Relaxed point defects in SrSmAlO4 (Cmcm)

Each is one defect in a periodic cell, named by the atoms that it adds and removes. Nearby atoms may have rearranged, and its site needn't be the most stable one. Unless it was free, the lattice is the bulk crystal's, which may come from another functional.

One interstitial Al atom (Al13O48Sm12Sr12, charge +3), loosely relaxed in r2SCAN:
85
Lattice="0 0 -10.4806 7.855 6.1892 -5.2403 7.855 -6.1892 -5.2403" pbc="T T T"
Sr 13.291 -1.46 -17.258
Sm 10.238 1.596 -17.25
Al 10.505 -3.234 -17.015
O 10.642 -0.85 -16.81
O 12.763 1.019 -16.776
O 9.171 3.099 -15.769
O 9.17 -3.099 -15.676
Al 11.76 0.001 -15.722
O 12.763 -1.016 -14.668
O 10.645 0.854 -14.631
O 7.836 -5.203 -14.488
Sr 7.897 1.272 -14.471
Sm 7.903 4.809 -14.478
Al 7.787 -3.194 -14.361
Al 10.505 3.232 -14.43
O 7.82 -1.208 -14.303
Sm 10.241 -1.598 -14.196
Sr 13.295 1.461 -14.186
O 6.642 3.071 -13.201
O 11.745 -3.09 -13.123
O 9.249 2.933 -13.126
O 3.975 3.043 -13.101
O 6.503 -3.29 -13.006
O 9.106 -3.201 -13.024
O 5.261 -0.993 -11.872
Sm 5.326 1.354 -11.851
Sr 13.049 -1.269 -11.796
Sr 2.622 -1.24 -11.794
O 10.44 -0.956 -11.794
O 2.465 1.118 -11.821
O 7.757 1.108 -11.8
Al 7.908 2.965 -11.844
O 7.897 5.232 -11.816
Sm 7.932 -4.8 -11.677
Al 10.485 -3.238 -11.748
Al 5.198 -3.107 -11.727
Sr 7.831 -1.304 -11.743
O 13.038 1.171 -11.747
Sm 10.554 1.421 -11.737
O 3.95 2.953 -10.527
O 6.556 3.133 -10.531
O 9.192 3.074 -10.53
O 6.556 -3.133 -10.434
O 9.192 -3.073 -10.435
O 3.951 -2.952 -10.438
Sm 7.931 4.798 -9.285
Sm 10.556 -1.419 -9.229
O 13.038 -1.17 -9.218
O 7.758 -1.108 -9.165
O 10.441 0.956 -9.172
Sr 2.625 1.24 -9.17
Sr 7.833 1.304 -9.222
Sr 13.049 1.268 -9.168
Al 5.198 3.102 -9.237
Al 10.485 3.237 -9.216
O 7.899 -5.234 -9.148
Al 7.908 -2.964 -9.12
Sm 5.326 -1.353 -9.114
O 2.468 -1.118 -9.144
O 5.264 0.995 -9.094
O 6.502 3.288 -7.958
O 3.977 -3.043 -7.863
O 9.106 3.201 -7.94
O 6.642 -3.07 -7.763
O 9.25 -2.932 -7.839
O 11.745 3.09 -7.841
O 7.818 1.208 -6.66
Sr 2.639 -1.28 -6.571
O 5.282 -0.974 -6.562
Sm 5.284 1.386 -6.591
Al 7.787 3.194 -6.602
Sm 7.901 -4.81 -6.486
Al 5.262 -3.064 -6.495
Sr 7.895 -1.271 -6.492
O 2.578 1.109 -6.528
O 7.834 5.203 -6.475
O 3.941 3.056 -5.266
O 6.527 3.077 -5.305
O 3.941 -3.057 -5.218
O 6.527 -3.077 -5.178
O 2.581 -1.11 -3.956
Al 5.261 3.066 -3.988
Sm 5.285 -1.387 -3.894
O 5.284 0.975 -3.921
Sr 2.639 1.28 -3.913

O in place of one Sr atom (Al12O49Sm12Sr11, charge -2), loosely relaxed in r2SCAN:
84
Lattice="0 0 -10.4806 7.855 6.1892 -5.2403 7.855 -6.1892 -5.2403" pbc="T T T"
O 13.227 1.179 -17.053
Al 10.479 -3.155 -17.03
Sr 13.111 -1.263 -17.04
Sm 10.363 1.407 -16.989
O 10.476 -0.93 -16.896
O 9.162 -3.221 -15.748
O 9.171 3.145 -15.743
O 11.78 3.069 -15.739
Sm 7.803 4.698 -14.451
Al 7.881 -3.185 -14.411
O 8.261 -1.254 -14.42
Sm 10.6 -1.319 -14.43
O 13.108 -1.119 -14.434
O 7.156 -0.277 -14.413
Sr 13.126 1.33 -14.42
Al 10.447 3.105 -14.42
O 7.811 -5.178 -14.338
O 10.59 1.022 -14.349
O 9.178 -3.179 -13.089
O 11.793 -3.055 -13.105
O 6.544 -2.985 -13.13
O 6.52 3.129 -13.084
O 9.163 3.192 -13.096
Sr 7.852 -1.2 -11.913
O 2.737 1.147 -11.858
Sm 5.241 1.395 -11.93
Sm 10.357 1.409 -11.902
Sm 7.8 -4.768 -11.781
Al 10.48 -3.156 -11.802
Al 5.235 -3.105 -11.804
Sr 2.597 -1.269 -11.795
Sr 13.115 -1.26 -11.792
O 10.472 -0.927 -11.8
O 13.235 1.183 -11.817
Al 7.846 2.985 -11.83
O 5.202 -0.945 -11.745
O 7.961 1.155 -11.704
O 7.852 5.297 -11.703
O 9.148 -3.103 -10.501
O 6.547 -3.012 -10.479
O 11.757 -3.01 -10.486
O 11.758 3.047 -10.501
O 3.945 3.081 -10.488
O 6.542 3.081 -10.495
O 9.156 3.127 -10.483
Al 7.856 -2.919 -9.176
Sm 5.162 -1.362 -9.191
Sm 10.452 -1.364 -9.208
O 2.714 -1.131 -9.194
O 7.977 -1.081 -9.208
O 13.162 -1.115 -9.198
Sr 2.644 1.28 -9.177
Sr 7.854 1.301 -9.184
Sr 13.077 1.304 -9.178
Al 5.252 3.108 -9.174
Al 10.46 3.125 -9.174
Sm 7.846 4.786 -9.206
O 7.83 -5.22 -9.104
O 5.243 0.994 -9.072
O 10.471 0.995 -9.082
O 3.935 -3.075 -7.862
O 6.543 -2.966 -7.874
O 9.159 -3.05 -7.857
O 11.749 -2.964 -7.873
O 6.557 3.133 -7.864
O 9.149 3.171 -7.871
O 7.956 1.152 -6.69
Sm 7.802 -4.769 -6.609
Sr 2.597 -1.272 -6.554
Al 5.235 -3.102 -6.547
O 5.192 -0.96 -6.502
O 2.745 1.143 -6.537
Sm 5.235 1.391 -6.488
Al 7.848 2.981 -6.527
O 7.854 5.3 -6.482
Sr 7.852 -1.2 -6.435
O 6.511 3.086 -5.281
O 6.549 -3.019 -5.218
Sm 5.119 -1.325 -3.955
O 2.62 -1.123 -3.954
O 4.998 1.09 -3.885
Sr 2.553 1.316 -3.942
Al 5.236 3.113 -3.942
O 3.918 -3.087 -2.618

O in place of one Sr atom (Al12O49Sm12Sr11, charge -4), loosely relaxed in r2SCAN:
84
Lattice="0 0 -10.4806 7.855 6.1892 -5.2403 7.855 -6.1892 -5.2403" pbc="T T T"
O 11.774 3.088 -18.331
Sr 13.112 -1.304 -17.071
O 13.197 1.143 -17.074
Sm 10.39 1.406 -17.055
Al 10.504 -3.214 -17.047
O 10.46 -0.94 -17.043
O 9.144 -3.296 -15.809
O 11.733 -3.001 -15.699
O 11.715 2.906 -15.727
O 9.146 3.126 -15.728
O 8.132 -1.255 -14.576
Al 7.872 -3.076 -14.451
O 13.235 -1.124 -14.453
Sm 10.365 -1.31 -14.429
Sr 13.106 1.28 -14.434
Al 10.429 3.039 -14.41
Sm 7.793 4.676 -14.413
O 7.821 -5.226 -14.334
O 10.549 0.994 -14.303
O 9.177 -3.147 -13.136
O 6.544 -3.003 -13.112
O 11.803 -3.046 -13.122
O 6.29 0.08 -13.129
O 6.554 3.071 -13.11
O 9.191 3.175 -13.063
Sr 7.828 -1.178 -11.908
O 10.444 -0.962 -11.913
Sm 10.412 1.376 -11.862
Sm 7.788 -4.758 -11.846
Al 5.208 -3.079 -11.767
Al 10.463 -3.096 -11.826
Sr 2.606 -1.296 -11.76
Sr 13.102 -1.264 -11.806
O 2.769 1.102 -11.841
O 13.204 1.138 -11.819
Sm 5.257 1.27 -11.767
Al 7.872 2.941 -11.826
O 7.841 5.31 -11.745
O 8.183 1.165 -11.565
O 5.042 -1.156 -11.353
O 6.541 -3.127 -10.457
O 9.131 -3.111 -10.527
O 11.702 -2.872 -10.501
O 6.534 3.042 -10.525
O 11.743 3.015 -10.528
O 9.154 3.253 -10.435
Al 7.856 -2.991 -9.199
Sm 10.464 -1.393 -9.153
O 2.695 -1.161 -9.175
O 7.931 -1.126 -9.182
O 13.165 -1.121 -9.161
O 5.226 0.988 -9.183
Sr 2.622 1.275 -9.185
Sr 7.891 1.302 -9.169
Sr 13.081 1.322 -9.158
Al 5.231 3.17 -9.205
Al 10.517 3.248 -9.178
Sm 7.813 4.798 -9.204
O 7.859 -5.233 -9.094
Sm 5.165 -1.405 -9.144
O 10.476 0.928 -9.1
O 3.95 -3.101 -7.867
O 6.564 -3.058 -7.866
O 9.19 -3.096 -7.889
O 11.793 -3.085 -7.884
O 6.57 3.113 -7.9
O 9.177 3.172 -7.87
O 7.933 1.145 -6.678
Sm 7.801 -4.8 -6.614
Sr 2.619 -1.265 -6.558
O 5.258 -0.964 -6.559
O 2.7 1.173 -6.588
Sm 5.228 1.422 -6.593
Al 5.235 -3.151 -6.546
Sr 7.881 -1.252 -6.537
Al 7.853 2.99 -6.532
O 7.863 5.278 -6.548
O 6.51 3.156 -5.327
O 6.538 -3.084 -5.25
O 4.943 1.173 -4.411
Sm 5.346 -1.152 -4.024
Sr 2.583 1.312 -3.992
Al 5.248 3.034 -3.99
O 2.769 -1.08 -3.931

O in place of one Sr atom (Al12O49Sm12Sr11, charge -1, atomic moments summing to 0.9 μB), loosely relaxed in r2SCAN:
84
Lattice="0 0 -10.4806 7.855 6.1892 -5.2403 7.855 -6.1892 -5.2403" pbc="T T T"
O 13.227 1.184 -17.065
Al 10.474 -3.133 -17.027
Sr 13.123 -1.263 -17.042
Sm 10.396 1.408 -16.987
O 10.483 -0.935 -16.916
O 9.154 -3.109 -15.725
O 9.174 3.127 -15.746
O 11.784 3.078 -15.74
O 7.276 -0.166 -14.505
Sm 7.817 4.686 -14.451
Al 7.859 -3.216 -14.413
Sm 10.638 -1.342 -14.434
O 8.215 -1.139 -14.412
O 13.096 -1.131 -14.433
Sr 13.13 1.322 -14.419
Al 10.45 3.093 -14.42
O 7.838 -5.149 -14.329
O 10.61 1.015 -14.348
O 11.795 -3.066 -13.103
O 9.172 -3.05 -13.118
O 6.551 -2.944 -13.136
O 6.523 3.137 -13.083
O 9.165 3.174 -13.095
Sm 5.233 1.405 -11.9
Sm 10.39 1.407 -11.896
Sm 7.825 -4.781 -11.776
Al 5.24 -3.105 -11.81
Al 10.476 -3.132 -11.805
Sr 2.587 -1.271 -11.793
Sr 13.124 -1.264 -11.785
Sr 7.863 -1.24 -11.787
O 5.208 -0.939 -11.754
O 10.487 -0.936 -11.771
O 2.642 1.161 -11.821
O 13.232 1.182 -11.805
Al 7.847 2.954 -11.837
O 7.917 1.125 -11.72
O 7.853 5.308 -11.695
O 9.15 -3.091 -10.497
O 11.762 -3.051 -10.487
O 6.546 -3.03 -10.479
O 3.945 3.076 -10.488
O 6.547 3.077 -10.497
O 9.156 3.1 -10.49
O 11.765 3.055 -10.498
Al 7.855 -2.952 -9.176
Sm 5.152 -1.371 -9.194
Sm 10.491 -1.37 -9.203
O 2.684 -1.135 -9.194
O 7.947 -1.096 -9.192
O 13.13 -1.125 -9.194
Sr 2.637 1.286 -9.177
Sr 7.857 1.292 -9.184
Sr 13.08 1.3 -9.178
Al 5.256 3.093 -9.175
Al 10.46 3.101 -9.177
Sm 7.844 4.776 -9.213
O 7.839 -5.215 -9.096
O 5.235 0.991 -9.082
O 10.478 0.994 -9.084
O 3.938 -3.068 -7.861
O 6.537 -2.985 -7.877
O 9.161 -3.046 -7.861
O 11.752 -2.994 -7.867
O 6.56 3.129 -7.865
O 9.148 3.145 -7.869
O 7.907 1.131 -6.677
Sm 7.823 -4.783 -6.611
Sr 2.585 -1.272 -6.559
Sr 7.86 -1.242 -6.558
O 2.635 1.161 -6.572
Al 5.238 -3.109 -6.544
O 5.197 -0.945 -6.48
Sm 5.24 1.406 -6.508
Al 7.848 2.965 -6.524
O 7.856 5.3 -6.475
O 6.515 3.09 -5.276
O 6.558 -2.994 -5.22
Sm 5.085 -1.331 -3.959
O 2.633 -1.136 -3.955
O 5.013 1.063 -3.858
Sr 2.561 1.315 -3.94
Al 5.24 3.095 -3.937
O 3.922 -3.082 -2.621

O in place of one Sr atom (Al12O49Sm12Sr11, charge -3, atomic moments summing to 0.9 μB), loosely relaxed in r2SCAN:
84
Lattice="0 0 -10.4806 7.855 6.1892 -5.2403 7.855 -6.1892 -5.2403" pbc="T T T"
Sr 13.12 -1.291 -17.067
O 13.184 1.14 -17.075
Al 10.486 -3.158 -17.041
O 10.461 -0.963 -17.044
Sm 10.399 1.403 -17.045
O 9.144 -3.233 -15.788
O 11.742 -2.99 -15.692
O 11.749 2.972 -15.737
O 9.169 3.139 -15.747
O 8.094 -1.214 -14.542
O 7.838 -5.226 -14.365
Al 7.862 -3.047 -14.445
Sm 10.343 -1.304 -14.418
O 13.247 -1.116 -14.438
O 10.574 1.004 -14.359
Sr 13.123 1.28 -14.439
Al 10.44 3.052 -14.423
Sm 7.802 4.687 -14.413
O 9.169 -3.136 -13.122
O 6.542 -3.021 -13.125
O 11.798 -3.038 -13.114
O 6.535 3.031 -13.088
O 11.801 3.078 -13.115
O 9.182 3.175 -13.085
O 6.059 -0.088 -12.983
Sm 7.811 -4.765 -11.854
Sr 7.839 -1.194 -11.888
O 10.454 -0.955 -11.882
Sm 10.398 1.381 -11.873
Al 5.228 -3.114 -11.79
Al 10.472 -3.101 -11.819
Sr 2.609 -1.286 -11.781
Sr 13.11 -1.262 -11.799
O 2.744 1.129 -11.804
O 13.215 1.136 -11.817
Al 7.869 2.941 -11.831
O 7.841 5.3 -11.767
Sm 5.189 1.385 -11.679
O 8.148 1.157 -11.595
O 5.095 -1.129 -11.392
O 6.56 -3.131 -10.476
O 9.149 -3.099 -10.518
O 11.732 -2.926 -10.495
O 11.758 3.027 -10.532
O 6.536 3.059 -10.508
O 9.155 3.222 -10.457
Al 7.864 -3.001 -9.195
Sm 10.469 -1.395 -9.165
O 2.707 -1.154 -9.181
O 7.918 -1.127 -9.186
O 13.167 -1.136 -9.152
O 5.219 0.983 -9.203
Sr 2.615 1.287 -9.171
Sr 7.886 1.297 -9.169
Sr 13.103 1.304 -9.168
Al 5.231 3.203 -9.178
Al 10.501 3.201 -9.188
Sm 7.828 4.802 -9.191
O 7.882 -5.222 -9.114
Sm 5.174 -1.408 -9.125
O 10.486 0.957 -9.12
O 6.56 -3.063 -7.874
O 9.187 -3.091 -7.883
O 6.567 3.111 -7.889
O 9.181 3.168 -7.879
O 7.952 1.146 -6.685
Sm 7.827 -4.798 -6.6
Al 5.235 -3.183 -6.571
Sr 2.608 -1.268 -6.579
O 5.246 -0.951 -6.58
O 2.696 1.171 -6.58
Sm 5.236 1.429 -6.584
O 7.875 5.281 -6.557
Sr 7.872 -1.24 -6.535
Al 7.864 2.987 -6.54
O 6.532 -3.068 -5.261
O 6.533 3.163 -5.315
O 5.021 1.128 -4.376
Sm 5.235 -1.259 -4.12
O 2.754 -1.096 -3.959
Sr 2.606 1.313 -3.98
Al 5.267 3.029 -3.977
O 3.931 -3.084 -2.628
O 3.941 3.095 -2.633

O in place of one Sm atom (Al12O49Sm11Sr12, charge -1), loosely relaxed in r2SCAN:
84
Lattice="0 0 -10.4806 7.855 6.1892 -5.2403 7.855 -6.1892 -5.2403" pbc="T T T"
Sr 13.19 -1.284 -17.053
O 13.188 1.158 -17.056
Al 10.471 -3.125 -17.024
O 10.437 -1.027 -16.97
Sm 10.429 1.4 -17.001
O 9.228 3.047 -15.772
O 9.093 -3.234 -15.702
O 11.775 -3.09 -15.717
O 11.782 3.061 -15.726
O 7.512 -5.666 -14.481
Al 7.838 -2.829 -14.409
Sm 10.501 -1.364 -14.414
O 13.109 -1.136 -14.424
O 7.991 -1.049 -14.418
O 10.504 0.898 -14.417
Sr 13.046 1.299 -14.411
Sr 7.892 1.394 -14.415
Al 10.42 3.278 -14.412
O 7.053 5.371 -14.19
O 9.094 -3.227 -13.117
O 11.775 -3.085 -13.111
O 6.531 -3.034 -13.14
O 9.229 3.046 -13.05
O 11.78 3.065 -13.098
O 6.479 2.965 -13.032
O 10.432 -1.026 -11.87
Al 5.222 -3.1 -11.798
Al 10.471 -3.112 -11.8
Sr 2.547 -1.266 -11.756
Sr 7.848 -1.265 -11.788
Sr 13.167 -1.291 -11.802
O 5.224 -0.988 -11.815
O 7.935 1.12 -11.766
O 2.725 1.161 -11.817
O 13.167 1.155 -11.773
Sm 5.202 1.393 -11.777
Sm 10.438 1.395 -11.833
Al 7.86 3.045 -11.826
Sm 7.781 -4.816 -11.708
O 7.883 5.298 -11.456
O 6.535 -3.053 -10.484
O 9.153 -3.109 -10.494
O 6.541 3.057 -10.486
O 9.166 3.08 -10.471
O 11.76 3.091 -10.485
O 11.776 -2.938 -10.438
O 7.82 -5.109 -9.164
Al 7.835 -3.07 -9.165
Sm 5.201 -1.393 -9.172
Sm 10.344 -1.423 -9.155
O 2.905 -1.099 -9.171
O 7.95 -1.148 -9.171
O 13.375 -1.058 -9.215
O 10.497 0.901 -9.175
O 5.238 0.973 -9.169
Sr 2.615 1.257 -9.168
Sr 7.865 1.293 -9.167
Sr 13.02 1.374 -9.168
Al 5.242 3.142 -9.177
Al 10.45 3.171 -9.172
Sm 7.828 4.798 -9.17
O 6.533 -3.051 -7.854
O 11.783 -2.96 -7.898
O 6.541 3.056 -7.872
O 9.166 3.089 -7.875
O 11.76 3.092 -7.858
O 9.154 -3.11 -7.843
O 7.852 5.257 -6.846
Sm 7.773 -4.841 -6.627
Sr 2.548 -1.263 -6.585
Sr 7.847 -1.267 -6.557
O 7.951 1.122 -6.58
Sm 5.204 1.393 -6.589
Al 5.222 -3.102 -6.547
O 5.228 -0.988 -6.514
O 2.735 1.17 -6.517
Al 7.856 3.073 -6.518
O 6.468 2.943 -5.327
O 6.535 -3.054 -5.203
Sm 5.119 -1.338 -3.931
O 2.691 -1.119 -3.933
O 5.173 0.996 -3.922
Sr 2.619 1.308 -3.928
Al 5.311 3.069 -3.938

O in place of one Sm atom (Al12O49Sm11Sr12, charge -3), loosely relaxed in r2SCAN:
84
Lattice="0 0 -10.4806 7.855 6.1892 -5.2403 7.855 -6.1892 -5.2403" pbc="T T T"
O 11.782 3.01 -18.333
O 10.504 -0.967 -17.173
Sr 13.134 -1.295 -17.065
Al 10.453 -3.16 -17.036
O 13.131 1.11 -16.982
Sm 10.449 1.392 -16.982
O 9.221 3.058 -15.759
O 9.188 -2.932 -15.729
O 11.79 3.055 -15.721
O 7.841 -4.898 -14.829
O 10.47 0.855 -14.511
Al 7.845 -2.964 -14.436
Sm 10.495 -1.423 -14.375
O 13.023 -1.183 -14.388
Sr 13.051 1.258 -14.414
Sr 7.847 1.385 -14.41
Al 10.427 3.248 -14.41
O 7.837 -1.092 -14.347
O 7.852 -5.884 -13.724
O 6.549 -3.14 -13.103
O 9.14 -3.139 -13.102
O 6.469 3.027 -13.054
O 9.222 3.024 -13.054
O 11.773 2.985 -13.098
O 5.219 -0.99 -11.875
O 10.474 -0.986 -11.875
Al 5.241 -3.185 -11.787
Al 10.449 -3.187 -11.787
Sr 2.578 -1.3 -11.761
Sr 7.846 -1.291 -11.805
Sr 13.117 -1.303 -11.761
O 2.484 1.123 -11.768
O 7.84 1.126 -11.778
O 13.195 1.123 -11.772
Sm 5.269 1.399 -11.779
Sm 10.428 1.404 -11.781
Al 7.846 3.128 -11.827
Sm 7.844 -4.883 -11.655
O 7.846 5.148 -11.47
O 6.538 -3.073 -10.474
O 9.153 -3.073 -10.473
O 3.911 3.064 -10.496
O 6.528 3.056 -10.467
O 9.165 3.053 -10.469
O 11.782 3.068 -10.496
O 5.232 0.98 -9.254
O 10.458 0.981 -9.254
O 7.845 -5.224 -9.163
Al 7.845 -2.989 -9.176
Sm 5.211 -1.378 -9.151
O 2.914 -1.133 -9.159
O 7.844 -1.115 -9.163
O 12.777 -1.134 -9.159
Sr 2.495 1.21 -9.166
Sr 13.189 1.208 -9.165
Sr 7.846 1.284 -9.168
Al 5.21 3.076 -9.171
Al 10.482 3.08 -9.171
Sm 7.844 4.726 -9.163
Sm 10.481 -1.375 -9.145
O 6.541 -3.1 -7.875
O 9.147 -3.098 -7.873
O 3.908 3.007 -7.853
O 6.522 3.038 -7.861
O 9.168 3.043 -7.863
O 7.844 5.182 -6.812
Sm 7.843 -4.88 -6.708
O 5.192 -0.971 -6.69
Al 5.237 -3.156 -6.557
Sr 2.558 -1.293 -6.586
Sr 7.848 -1.259 -6.552
O 2.563 1.11 -6.503
O 7.851 1.138 -6.532
Sm 5.238 1.39 -6.498
Al 7.846 3.11 -6.498
O 6.507 -2.938 -5.253
O 6.471 3.054 -5.277
O 3.9 3.058 -5.241
O 5.22 0.859 -4.027
Sm 5.201 -1.421 -3.899
O 2.663 -1.181 -3.909
Sr 2.639 1.26 -3.932
Al 5.264 3.247 -3.929
O 3.918 2.983 -2.617

O in place of one Sm atom (Al12O49Sm11Sr12, charge -5), relaxed in r2SCAN:
84
Lattice="0 0 -10.4806 7.855 6.1892 -5.2403 7.855 -6.1892 -5.2403" pbc="T T T"
O 14.66 -0.077 -18.427
O 10.511 -0.955 -17.242
Al 10.482 -3.106 -17.062
Sr 13.153 -1.244 -17.125
Sm 10.497 1.387 -16.988
O 12.82 1.163 -16.893
O 9.233 3.058 -15.75
O 9.272 -2.768 -15.742
O 8.052 -4.798 -14.836
Al 7.893 -3.01 -14.48
O 10.473 0.853 -14.503
Sm 10.55 -1.407 -14.357
O 13.036 -1.168 -14.398
O 7.742 -1.096 -14.36
Sr 13.07 1.279 -14.417
Sr 7.856 1.378 -14.401
Al 10.426 3.308 -14.402
O 6.531 -3.152 -13.118
O 3.926 -3.082 -13.087
O 9.192 -3.033 -13.12
O 6.475 3.034 -13.064
O 9.238 3.021 -13.05
O 11.775 3.012 -13.093
Sm 7.822 -5.05 -11.944
O 10.504 -0.915 -11.859
Al 10.445 -3.261 -11.799
Al 5.225 -3.185 -11.779
Sr 2.589 -1.282 -11.764
Sr 7.857 -1.328 -11.81
Sr 13.108 -1.308 -11.774
O 5.247 -0.966 -11.823
O 7.821 1.109 -11.803
O 13.157 1.126 -11.781
O 2.517 1.153 -11.776
Sm 5.304 1.413 -11.833
Sm 10.466 1.413 -11.784
Al 7.877 3.159 -11.81
O 8.061 5.023 -11.326
O 6.54 -3.116 -10.508
O 9.216 -3.026 -10.46
O 9.215 2.939 -10.462
O 3.956 3.058 -10.521
O 6.559 3.052 -10.467
O 3.936 -3.017 -10.445
O 12.646 -1.189 -9.33
O 7.848 -5.181 -9.193
Al 7.85 -3.124 -9.214
Sm 5.251 -1.387 -9.175
Sm 10.443 -1.371 -9.173
O 7.802 -1.135 -9.192
O 5.271 0.992 -9.19
O 10.487 0.999 -9.176
Sr 13.218 1.165 -9.184
Sr 2.584 1.271 -9.218
Sr 7.863 1.29 -9.176
Al 5.248 3.099 -9.192
Al 10.494 3.074 -9.158
O 2.898 -1.081 -9.12
Sm 7.899 4.763 -9.133
O 6.529 -3.099 -7.897
O 9.135 -3.11 -7.865
O 3.931 3.027 -7.867
O 6.544 3.071 -7.864
O 9.172 3.047 -7.843
O 7.859 5.186 -6.764
O 5.217 -0.959 -6.669
Al 5.25 -3.15 -6.565
Sr 7.852 -1.266 -6.592
O 2.502 1.075 -6.609
Sm 5.301 1.393 -6.557
Sm 7.863 -4.848 -6.541
Sr 2.621 -1.314 -6.547
O 7.798 1.138 -6.535
Al 7.862 3.14 -6.486
O 6.537 -2.949 -5.299
O 3.934 2.905 -5.304
O 6.481 3.042 -5.281
O 3.955 -3.086 -5.241
Al 5.252 3.238 -3.958
Sm 5.276 -1.438 -3.894
O 2.588 -1.173 -3.913
O 5.232 0.846 -3.926
Sr 2.61 1.26 -3.944
O 3.914 3 -2.655

O in place of one Sm atom (Al12O49Sm11Sr12, charge -2, atomic moments summing to 0.9 μB), loosely relaxed in r2SCAN:
84
Lattice="0 0 -10.4806 7.855 6.1892 -5.2403 7.855 -6.1892 -5.2403" pbc="T T T"
O 11.778 3.012 -18.333
Sr 13.127 -1.289 -17.065
O 10.492 -0.978 -17.148
Al 10.456 -3.161 -17.037
O 13.129 1.115 -16.983
Sm 10.448 1.374 -16.983
O 9.221 3.061 -15.756
O 9.178 -2.965 -15.732
O 11.782 3.051 -15.723
O 7.844 -4.908 -14.815
O 10.464 0.858 -14.505
Al 7.845 -2.955 -14.431
Sm 10.491 -1.416 -14.38
O 13.024 -1.184 -14.397
O 7.84 -1.091 -14.362
Sr 13.045 1.252 -14.406
Sr 7.849 1.366 -14.405
Al 10.429 3.263 -14.408
O 7.849 -5.884 -13.741
O 6.549 -3.142 -13.104
O 9.14 -3.142 -13.104
O 3.926 2.988 -13.095
O 6.468 3.034 -13.056
O 9.223 3.034 -13.055
O 11.765 2.989 -13.096
O 5.22 -0.992 -11.862
O 10.47 -0.991 -11.863
Al 5.238 -3.182 -11.791
Al 10.452 -3.182 -11.791
Sr 2.575 -1.294 -11.771
Sr 7.845 -1.281 -11.812
Sr 13.117 -1.295 -11.771
O 2.498 1.124 -11.774
O 7.844 1.136 -11.788
O 13.186 1.124 -11.773
Sm 5.269 1.382 -11.785
Sm 10.425 1.384 -11.785
Al 7.846 3.138 -11.828
Sm 7.845 -4.887 -11.645
O 7.846 5.15 -11.464
O 6.536 -3.077 -10.475
O 9.154 -3.078 -10.475
O 3.912 3.059 -10.494
O 6.526 3.052 -10.474
O 9.164 3.052 -10.474
O 11.78 3.063 -10.494
O 7.847 -5.217 -9.166
Al 7.845 -2.983 -9.176
O 2.93 -1.127 -9.164
O 7.844 -1.113 -9.168
O 12.759 -1.127 -9.163
O 5.235 0.981 -9.248
O 10.456 0.981 -9.25
Sr 2.532 1.217 -9.165
Sr 13.156 1.216 -9.164
Sr 7.846 1.283 -9.166
Al 5.215 3.079 -9.17
Al 10.477 3.081 -9.17
Sm 7.844 4.74 -9.161
Sm 5.218 -1.374 -9.148
Sm 10.472 -1.373 -9.146
O 6.54 -3.1 -7.875
O 9.15 -3.1 -7.875
O 3.913 3.011 -7.852
O 6.524 3.039 -7.857
O 9.167 3.04 -7.857
O 7.844 5.181 -6.826
Sm 7.846 -4.884 -6.717
O 5.2 -0.979 -6.667
Al 5.234 -3.159 -6.556
Sr 2.564 -1.289 -6.585
Sr 7.845 -1.257 -6.552
O 2.565 1.115 -6.503
O 7.847 1.144 -6.52
Sm 5.241 1.374 -6.502
Al 7.845 3.121 -6.499
O 6.514 -2.969 -5.252
O 6.47 3.06 -5.276
O 3.907 3.054 -5.241
O 5.231 0.861 -4.024
Sm 5.2 -1.413 -3.901
O 2.659 -1.183 -3.916
Sr 2.65 1.252 -3.927
Al 5.262 3.263 -3.928

O in place of one Sm atom (Al12O49Sm11Sr12, charge -4, atomic moments summing to 0.9 μB), loosely relaxed in r2SCAN:
84
Lattice="0 0 -10.4806 7.855 6.1892 -5.2403 7.855 -6.1892 -5.2403" pbc="T T T"
O 15.302 -0.071 -18.651
O 11.789 3.056 -18.337
O 10.536 -0.957 -17.238
Sr 13.204 -1.267 -17.131
Al 10.471 -3.108 -17.048
O 12.998 1.126 -16.958
Sm 10.518 1.384 -16.985
O 9.23 3.038 -15.757
O 9.241 -2.79 -15.737
O 7.912 -4.785 -14.922
Al 7.856 -2.989 -14.477
O 10.481 0.85 -14.529
Sm 10.54 -1.416 -14.366
O 13.032 -1.182 -14.387
Sr 13.067 1.264 -14.412
Sr 7.853 1.378 -14.406
Al 10.424 3.264 -14.406
O 7.757 -1.084 -14.336
O 6.551 -3.156 -13.098
O 9.161 -3.079 -13.114
O 6.473 3 -13.053
O 11.769 2.989 -13.1
O 9.229 3.013 -13.046
O 5.229 -0.98 -11.857
O 10.507 -0.975 -11.866
Al 5.239 -3.175 -11.788
Al 10.449 -3.185 -11.795
Sr 2.571 -1.291 -11.754
Sr 7.849 -1.297 -11.815
Sr 13.136 -1.304 -11.752
O 2.511 1.15 -11.761
O 7.864 1.117 -11.777
O 13.173 1.132 -11.76
Sm 5.257 1.406 -11.781
Sm 10.457 1.4 -11.76
Al 7.857 3.102 -11.81
Sm 7.867 -4.912 -11.71
O 7.875 5.079 -11.369
O 3.94 -3.084 -10.467
O 6.541 -3.09 -10.487
O 9.175 -3.03 -10.469
O 6.532 3.026 -10.469
O 9.179 3.013 -10.457
O 3.934 3.079 -10.509
O 7.848 -5.206 -9.223
Al 7.845 -3.015 -9.184
Sm 5.213 -1.369 -9.154
Sm 10.489 -1.37 -9.165
O 12.743 -1.174 -9.209
O 7.809 -1.121 -9.17
O 5.236 0.986 -9.245
O 10.48 0.984 -9.249
Sr 2.469 1.226 -9.189
Sr 13.29 1.166 -9.163
Sr 7.853 1.278 -9.169
Al 5.226 3.079 -9.181
Al 10.492 3.077 -9.165
O 2.891 -1.116 -9.144
Sm 7.873 4.735 -9.138
O 6.533 -3.102 -7.88
O 9.145 -3.094 -7.872
O 3.92 2.998 -7.858
O 6.536 3.051 -7.865
O 9.18 3.018 -7.847
O 7.86 5.185 -6.802
O 5.17 -0.945 -6.723
Sm 7.854 -4.865 -6.63
Al 5.23 -3.144 -6.559
Sr 2.548 -1.297 -6.581
Sr 7.844 -1.251 -6.574
O 2.478 1.11 -6.53
O 7.798 1.135 -6.535
Sm 5.266 1.392 -6.528
Al 7.858 3.093 -6.492
O 3.924 -3.09 -5.256
O 6.479 -2.865 -5.274
O 3.91 3.001 -5.268
O 6.481 3.049 -5.279
O 5.21 0.881 -4.019
Sm 5.235 -1.414 -3.889
O 2.605 -1.174 -3.903
Sr 2.615 1.264 -3.93
Al 5.26 3.204 -3.943
O 3.921 2.982 -2.631
